Relaxed surfaces of Tl2NbV5O16 (P21/m)

Miller indices refer to the conventional cell with roughly a = 14.8 Å, b = 5.5 Å, c = 8.9 Å, beta = 90.3°. A slab's termination, or an adsorbate's site, needn't be the most stable one. Unless it was free, the lattice is the bulk crystal's, which may come from another functional.

A (212) slab (8 Nb, 128 O, 16 Tl and 40 V atoms), relaxed in r2SCAN with the first 110 atoms held:
192
Lattice="14.1517 0 0 -5.6076 16.3182 0 0 0 30.717" pbc="T T F"
O 9.656 7.525 11.608
O 2.798 1.962 11.692
O 3.778 9.928 11.938
O -3.454 15.735 11.94
O 4.895 6.873 12.03
O -2.314 12.522 12.119
O 12.519 0.24 12.212
O 4.254 4.317 12.242
O -0.671 8.353 12.335
O 6.271 14.002 12.424
O 0.468 5.14 12.514
O 7.388 10.947 12.515
O -0.176 2.595 12.761
O 1.51 13.35 12.846
V 3.362 2.943 12.924
O 10.701 2.638 13.14
O 7.533 6.795 13.163
Tl 7.003 3.408 13.283
O 9.924 5.277 13.317
V 5.869 7.139 13.485
Nb 9.445 7.134 13.535
Tl 2.056 8.142 13.58
O 1.187 10.737 13.611
O 8.475 14.971 13.567
V -4.005 15.432 13.556
V 6.632 15.362 13.555
O 8.12 0.947 13.653
O 9.73 11.798 13.661
O 4.888 15.863 13.694
V -1.513 8.727 13.812
O 8.969 9.066 13.791
O -2.081 10.339 13.794
V 8.401 10.678 13.773
O 4.376 2.139 13.932
O 2 3.542 13.892
O 11.31 7.607 13.924
V 0.256 4.043 14.031
V 10.893 3.973 14.03
O 12.565 4.434 14.018
O 5.701 8.668 13.974
Tl 4.832 11.263 14.005
Nb -2.557 12.271 14.051
V 1.019 12.266 14.1
O -3.036 14.128 14.268
Tl -0.115 15.997 14.303
O 1.795 0.448 14.445
O -0.645 12.61 14.423
V 9.133 0.144 14.661
O 5.378 6.055 14.74
O 12.671 0.492 14.824
O -0.5 8.458 15.07
O 6.42 14.265 15.072
O 0.617 5.403 15.162
O 7.559 11.052 15.25
O 2.634 15.088 15.344
O -0.024 2.847 15.373
O 9.202 6.882 15.467
O 10.342 3.67 15.645
O 3.11 9.477 15.647
O 1.993 12.532 15.555
O 9.698 1.125 15.893
O -2.768 11.88 15.977
V 13.236 1.473 16.056
O 6.423 1.168 16.272
O 3.254 5.325 16.294
Tl 2.724 1.938 16.414
O 5.645 3.807 16.449
V 1.59 5.669 16.617
Nb 5.166 5.664 16.666
Tl -2.223 6.672 16.712
O -3.092 9.267 16.743
O 4.197 13.501 16.699
V 2.354 13.892 16.686
V 5.868 13.962 16.687
O 5.451 10.328 16.793
O 0.609 14.392 16.825
O -1.766 15.795 16.785
V 8.36 7.257 16.944
O 4.69 7.596 16.923
O 7.793 8.869 16.926
V 4.123 9.208 16.905
O 11.874 2.072 17.023
O 0.098 0.669 17.064
O 8.286 2.964 17.15
O 7.032 6.137 17.056
O 1.423 7.198 17.106
Tl 0.554 9.793 17.137
V 6.615 2.503 17.161
V 10.13 2.573 17.162
V -3.259 10.796 17.232
Nb 7.317 10.801 17.182
O 6.838 12.658 17.4
Tl -4.393 14.527 17.434
O 9.229 11.14 17.554
O 6.061 15.296 17.577
V -0.753 14.992 17.793
O 1.1 4.584 17.871
O 2.785 15.34 17.956
O 9.373 6.988 18.202
O 2.141 12.795 18.203
O 10.49 3.932 18.293
O 3.281 9.582 18.382
O 9.85 1.377 18.505
O -1.645 13.618 18.475
O 4.924 5.412 18.598
O -2.285 11.062 18.687
O 6.064 2.2 18.777
O -1.168 8.006 18.779
O -0.188 15.973 19.025
O 7.105 10.41 19.109
O 4.776 3.003 7.389
O 2.569 4.226 7.865
Tl 0.48 2.642 7.983
V 3.802 3.427 8.558
O 9.122 8.669 9.141
O 2.85 1.958 9.26
O 3.836 9.808 9.303
O -2.509 12.535 9.411
O 5.744 1.26 9.583
O 4.683 4.841 9.679
O -2.21 8.389 9.83
O -2.015 15.886 9.849
O 1.404 15.097 9.881
O 5.85 15.094 9.914
O 0.584 4.056 10.051
O -0.078 6.732 10.134
Tl 6.329 9.886 10.205
O 5.788 12.397 10.153
V -0.113 16.123 10.206
O 0.669 0.817 10.348
O 2.212 11.858 10.296
V 2.442 0.686 10.447
V 10.17 8.707 10.355
O 1.428 9.037 10.449
O 12.492 2.27 10.509
Nb -0.504 8.703 10.514
V 2.86 10.14 10.538
O -0.801 10.572 10.482
V -1.497 12.208 10.607
O -0.174 13.298 10.61
Tl 9.174 12.508 10.773
V 5.41 13.837 10.843
V 0.758 5.439 10.855
O 2.526 5.974 10.863
Nb 1.82 13.562 10.926
Tl 10.093 0.878 10.999
O 10.141 10.222 11.026
V 4.146 5.582 11.082
O 3.632 14.042 11.182
V 13.511 1.529 11.5
O 5.497 0.025 11.82
O 2.72 1.591 18.897
V 8.858 0.087 19.217
O -1.023 3.893 19.535
V -1.537 12.353 19.635
Tl 12.276 0.739 19.718
O 6.621 7.713 19.691
Nb 0.79 4.372 19.791
V 11.351 4.098 19.874
Tl 7.588 5.427 19.944
O 0.084 11.961 19.854
V 1.852 12.495 19.862
O 2.784 4.637 20.107
V 4.106 5.727 20.109
O 3.411 7.363 20.235
V -0.25 7.795 20.179
Nb 3.113 9.232 20.203
O 4.269 15.664 20.208
V 5.775 0.93 20.27
O 1.181 8.898 20.268
O 7.548 0.8 20.369
O 0.398 6.077 20.421
V 6.591 9.228 20.362
V 2.723 1.811 20.511
Tl 10.432 8.049 20.512
O 10.974 5.538 20.564
O 2.687 11.203 20.583
O 2.026 13.879 20.666
O 1.205 2.838 20.836
O 10.911 2.84 20.803
O 4.624 2.049 20.868
O 4.82 9.546 20.887
O -2.074 13.094 21.038
O 2.473 0.357 21.134
O 5.118 5.4 21.306
O -1.226 8.127 21.414
O -0.24 15.977 21.457
O 7.64 9.266 21.576
V -1.193 14.507 22.159
Tl 2.13 15.292 22.734
O 0.041 13.709 22.852
O -2.167 14.932 23.328

A (111) slab (6 Nb, 96 O, 12 Tl and 30 V atoms), relaxed in r2SCAN with the first 72 atoms held:
144
Lattice="10.4621 0 0 2.8769 15.4982 0 0 0 30.5919" pbc="T T F"
O 0.802 1.236 11.85
O 4.269 5.095 11.931
O 3.061 2.551 12.128
Tl 7.302 4.628 12.145
V 5.768 8.217 12.289
O 8.813 2.373 12.409
O 11.052 13.799 12.387
O 5.542 9.776 12.638
Tl 4.366 12.248 12.66
O 2.885 0.019 12.84
V 3.824 3.754 13.005
O 7.342 12.495 12.997
V 10.184 1.831 13.127
O 9.543 8.588 13.135
O 11.124 5.566 13.292
Tl 2.057 8.836 13.472
O 11.344 11.307 13.494
O 5.196 3.212 13.723
O 5.833 7.284 13.744
V 11.117 12.867 13.842
Tl 6.706 0.957 13.986
O 10.948 3.034 14.004
O 9.74 0.49 14.2
O 2.744 4.349 14.281
O 9.595 13.086 14.634
V 5.767 15.4 14.57
O 8.371 10.615 14.739
V 9.138 9.088 14.752
V 1.07 4.688 14.908
O 3.483 10.558 14.944
Nb 7.727 12.506 14.922
O 12.434 13.439 14.879
O 7.079 14.318 15.077
O 3.151 1.365 15.203
O 5.917 11.798 15.194
O 4.258 14.781 15.157
O 7.964 2.804 15.389
O 9.734 4.886 15.435
O 8.075 7.869 15.398
O 6.913 5.349 15.515
O 10.509 9.11 15.648
O 1.558 6.228 15.713
Nb 6.265 7.161 15.67
V 12.922 14.979 15.684
V 4.854 10.579 15.84
O 5.621 9.052 15.852
V 8.225 4.267 16.022
O 4.397 6.581 15.958
O 11.248 15.318 16.311
O 1.376 3.679 16.392
O 10.629 1.135 16.588
Tl 4.409 3.212 16.606
V 2.875 6.8 16.75
O 8.159 12.383 16.848
O 5.919 0.957 16.869
O 2.648 8.36 17.098
Tl 11.935 10.831 17.12
O 2.868 14.101 17.3
V 0.931 2.338 17.465
O 4.449 11.079 17.457
V 7.291 0.415 17.587
O 6.65 7.172 17.595
O 8.23 4.15 17.752
Tl 9.626 7.42 17.932
O 8.45 9.891 17.954
O 2.302 1.796 18.183
O 2.94 5.868 18.205
V 8.224 11.451 18.303
Tl 6.69 15.039 18.447
O 8.054 1.617 18.464
O 10.313 2.933 18.742
O 9.723 14.572 18.661
O 2.641 3.073 7.399
O 3.644 15.142 7.945
Tl 10.642 2.059 8.061
O 1.89 10.12 8.396
O 4.944 2.088 8.706
V 3.356 2.908 8.826
O 3.788 12.639 8.955
O 4.392 6.692 9.248
Tl 4.394 10.12 9.195
V 3.555 14.21 9.288
O 2.293 1.806 9.703
O 3.342 4.418 9.652
O 10.937 12.164 9.699
V 11.592 10.455 9.776
O 9.813 15.432 9.81
O 12.389 14.429 10.028
V 5.681 1.212 10.09
O 10.283 9.177 10.054
V 3.635 6.048 10.489
O 6.277 11.963 10.544
Nb 10.641 13.837 10.493
O 4.797 14.829 10.492
O 8.779 13.187 10.749
O 4.323 0.549 10.821
O 1.939 6.5 10.784
O 10.758 4.268 10.926
O 2.265 10.361 10.972
O 6.281 2.349 11.068
O 9.605 6.723 11.178
O 7.209 8.025 11.198
V 2.404 0.806 11.26
Nb 9.02 8.594 11.306
O 8.422 10.444 11.421
V 7.671 12.016 11.361
O 4.363 7.663 11.533
V 10.989 5.711 11.556
V 3.003 13.956 19.036
O 9.629 12.004 19.059
V 6.321 7.651 19.231
O 5.57 9.223 19.171
V 8.711 3.363 19.332
Nb 4.972 11.073 19.286
O 6.783 11.642 19.394
O 4.387 12.944 19.414
O 4.834 1.82 19.524
O 11.727 9.306 19.62
O 3.234 15.399 19.666
O 6.792 3.62 19.771
O 5.213 6.48 19.843
O 12.054 13.167 19.808
O 7.715 7.704 20.048
O 9.195 4.838 20.1
Nb 3.351 5.83 20.099
V 10.357 13.619 20.103
V 5.434 2.957 20.502
O 3.709 10.49 20.538
O 1.603 5.238 20.564
O 4.179 4.235 20.782
V 2.4 9.212 20.816
O 8.822 2.363 20.889
O 3.055 7.503 20.893
O 10.65 15.249 20.94
V 10.437 5.457 21.304
O 9.6 12.976 21.344
Tl 9.598 9.547 21.397
O 10.205 7.028 21.637
V 7.759 1.261 21.766
O 6.171 2.081 21.886
O 12.102 9.547 22.196
Tl 0.473 2.11 22.531
O 10.348 4.525 22.647
O 8.474 1.096 23.193

A (111) slab (10 Nb, 160 O, 20 Tl and 50 V atoms), relaxed in r2SCAN with the first 72 atoms held:
240
Lattice="10.4621 0 0 2.8769 15.4982 0 0 0 39.5125" pbc="T T F"
O 11.248 15.318 16.311
O 1.376 3.679 16.392
O 10.629 1.135 16.588
Tl 4.409 3.212 16.606
V 2.875 6.8 16.75
O 8.159 12.383 16.848
O 5.919 0.957 16.869
O 2.648 8.36 17.098
Tl 11.935 10.831 17.12
O 2.868 14.101 17.3
V 0.931 2.338 17.465
O 4.449 11.079 17.457
V 7.291 0.415 17.587
O 6.65 7.172 17.595
O 8.23 4.15 17.752
Tl 9.626 7.42 17.932
O 8.45 9.891 17.954
O 2.302 1.796 18.183
O 2.94 5.868 18.205
V 8.224 11.451 18.303
Tl 6.69 15.039 18.447
O 8.054 1.617 18.464
O 10.313 2.933 18.742
O 9.723 14.572 18.661
V 2.874 13.984 19.03
O 6.702 11.67 19.094
V 6.245 7.672 19.213
O 5.478 9.199 19.2
O 9.541 12.023 19.339
V 8.638 3.272 19.368
O 11.052 9.141 19.404
Nb 4.834 11.09 19.382
O 4.186 12.902 19.537
O 11.827 13.365 19.617
O 3.023 10.382 19.655
O 3.134 15.447 19.663
O 5.071 1.388 19.849
O 6.84 3.47 19.895
O 5.182 6.453 19.858
O 4.02 3.933 19.975
Nb 3.372 5.745 20.13
O 7.615 7.693 20.109
V 10.029 13.563 20.144
O 9.126 4.812 20.174
O 2.728 7.635 20.313
V 1.96 9.163 20.3
O 1.503 5.165 20.419
V 5.331 2.851 20.483
O 8.354 13.902 20.771
O 8.944 2.263 20.852
O 10.613 15.217 21.048
Tl 1.515 1.796 21.066
V 10.443 5.384 21.21
O 5.265 10.967 21.308
O 5.903 15.039 21.33
O 10.217 6.944 21.558
Tl 9.041 9.415 21.58
O 10.437 12.685 21.76
V 8.5 0.922 21.926
O 12.017 9.663 21.918
V 7.274 14.497 22.047
O 3.756 5.756 22.055
O 5.337 2.734 22.212
Tl 6.732 6.003 22.393
O 5.557 8.475 22.415
O 9.871 0.38 22.643
O 10.508 4.452 22.665
V 5.33 10.034 22.763
O 5.161 0.201 22.924
Tl 3.796 13.623 22.907
O 6.83 13.156 23.121
O 7.42 1.517 23.202
O 2.496 2.899 7.452
O 3.776 14.965 7.928
Tl 10.557 1.832 8.06
O 12.233 10.006 8.337
O 4.83 1.97 8.768
V 3.216 2.738 8.881
O 3.696 12.487 9.012
Tl 4.284 10.018 9.13
O 4.366 6.487 9.312
V 3.511 14.082 9.277
O 10.871 12.112 9.586
O 3.195 4.248 9.72
V 11.488 10.406 9.708
O 9.711 15.375 9.731
O 2.209 1.619 9.758
O 12.306 14.409 9.836
O 10.127 9.211 10.034
V 5.563 1.078 10.131
Nb 10.574 13.785 10.39
V 3.607 5.831 10.537
O 6.219 11.892 10.6
O 4.674 14.655 10.595
O 8.726 13.128 10.71
O 1.917 6.34 10.83
O 4.224 0.347 10.856
O 2.171 10.31 10.906
O 10.596 4.221 11.021
O 6.163 2.17 11.164
O 9.536 6.751 11.182
O 7.091 8.116 11.164
Nb 8.937 8.598 11.343
V 2.34 0.611 11.351
V 7.611 12.021 11.422
V 10.892 5.686 11.578
O 4.254 7.434 11.634
O 8.358 10.475 11.571
O 0.763 1.187 11.864
O 4.445 4.86 11.893
O 3.106 2.396 12.18
V 5.639 8.167 12.243
O 11.025 13.798 12.231
Tl 7.201 4.409 12.287
O 8.723 2.294 12.53
Tl 4.294 12.181 12.496
O 5.249 9.704 12.617
O 5.657 15.361 12.948
V 3.844 3.627 13.008
O 7.246 12.6 13.04
V 10.153 1.832 13.146
O 9.606 8.646 13.108
Tl 2.177 8.916 13.221
O 11.071 5.597 13.296
O 11.265 11.343 13.512
O 6.067 7.321 13.72
V 11.07 12.91 13.788
O 5.167 3.113 13.859
Tl 6.62 0.953 13.989
O 10.909 3.056 13.997
O 9.815 0.47 14.217
O 2.698 4.346 14.202
O 9.562 13.152 14.559
O 8.383 10.65 14.739
V 5.732 15.351 14.691
V 9.159 9.125 14.779
O 12.376 13.457 14.837
V 1.085 4.684 14.892
Nb 7.68 12.521 14.93
O 3.445 10.557 14.967
O 5.893 11.809 15.196
O 7.088 14.345 15.206
O 3.056 1.35 15.26
O 4.261 14.691 15.271
O 7.959 2.813 15.38
O 9.733 4.892 15.45
O 8.128 7.921 15.446
O 6.931 5.369 15.508
O 1.569 6.222 15.715
Nb 6.265 7.172 15.65
O 10.515 9.158 15.674
V 12.903 14.97 15.706
O 5.614 9.06 15.828
V 4.828 10.579 15.836
O 4.404 6.605 15.927
V 8.232 4.273 16.022
V 10.436 12.562 23.491
O 3.801 10.23 23.585
V 3.377 6.256 23.677
O 2.591 7.775 23.684
V 5.764 1.865 23.807
O 8.152 7.677 23.838
O 6.636 10.613 23.798
Nb 1.94 9.663 23.862
O 11.736 11.465 24.005
O 10.539 8.914 24.067
O 8.934 11.943 24.063
O 10.709 14.022 24.132
O 3.944 2.144 24.242
O 1.117 2.49 24.306
O 2.312 5.026 24.316
O 5.149 15.485 24.253
O 4.76 6.278 24.545
Nb 10.987 4.314 24.582
V 7.12 12.151 24.62
O 6.291 3.378 24.676
V 9.508 7.71 24.733
V 2.474 1.484 24.821
O 10.284 6.184 24.774
O 9.106 3.682 24.953
O 5.976 0.866 25.295
O 5.507 12.489 25.311
Tl 9.17 0.384 25.524
O 7.759 13.778 25.515
V 7.597 3.925 25.725
O 3.038 13.721 25.653
O 2.138 9.514 25.792
O 7.402 5.492 26
O 7.596 11.238 26.217
Tl 6.028 7.918 26.291
O 9.062 8.189 26.405
V 8.514 15.003 26.366
O 0.959 4.235 26.472
V 4.361 13.208 26.504
O 2.548 1.474 26.565
O 2.956 7.131 26.896
Tl 3.911 4.654 27.017
O 9.944 14.54 26.983
Tl 11.466 12.426 27.226
O 7.642 3.037 27.282
V 2.566 8.667 27.269
O 5.1 14.439 27.332
O 4.565 0.149 27.648
O 3.76 11.974 27.62
O 10.309 6.359 27.941
O 3.951 9.401 27.878
V 7.775 11.149 27.934
V 11.056 4.813 28.09
V 2.988 0.726 28.162
Nb 9.73 8.236 28.169
O 11.576 8.718 28.349
O 9.131 10.084 28.33
O 12.504 14.665 28.349
O 8.071 12.613 28.492
O 6.034 6.525 28.606
O 1.105 0.989 28.657
O 6.288 10.494 28.683
O 9.941 3.706 28.803
O 3.531 2.18 28.917
O 1.986 4.942 28.912
V 4.598 11.004 28.976
Nb 8.093 3.05 29.122
V 10.227 0.258 29.382
O 8.54 7.624 29.478
O 6.362 2.425 29.676
O 8.956 1.46 29.781
V 7.179 6.429 29.804
O 5.01 12.587 29.793
O 5.996 15.215 29.755
O 7.796 4.723 29.926
V 4.694 2.753 30.235
O 3.839 10.348 30.201
Tl 3.921 6.816 30.383
O 4.509 4.348 30.501
V 4.989 14.097 30.632
O 3.376 14.865 30.745
O 6.434 6.829 31.176
Tl 8.111 15.003 31.453
O 4.429 1.87 31.585
O 5.709 13.936 32.06
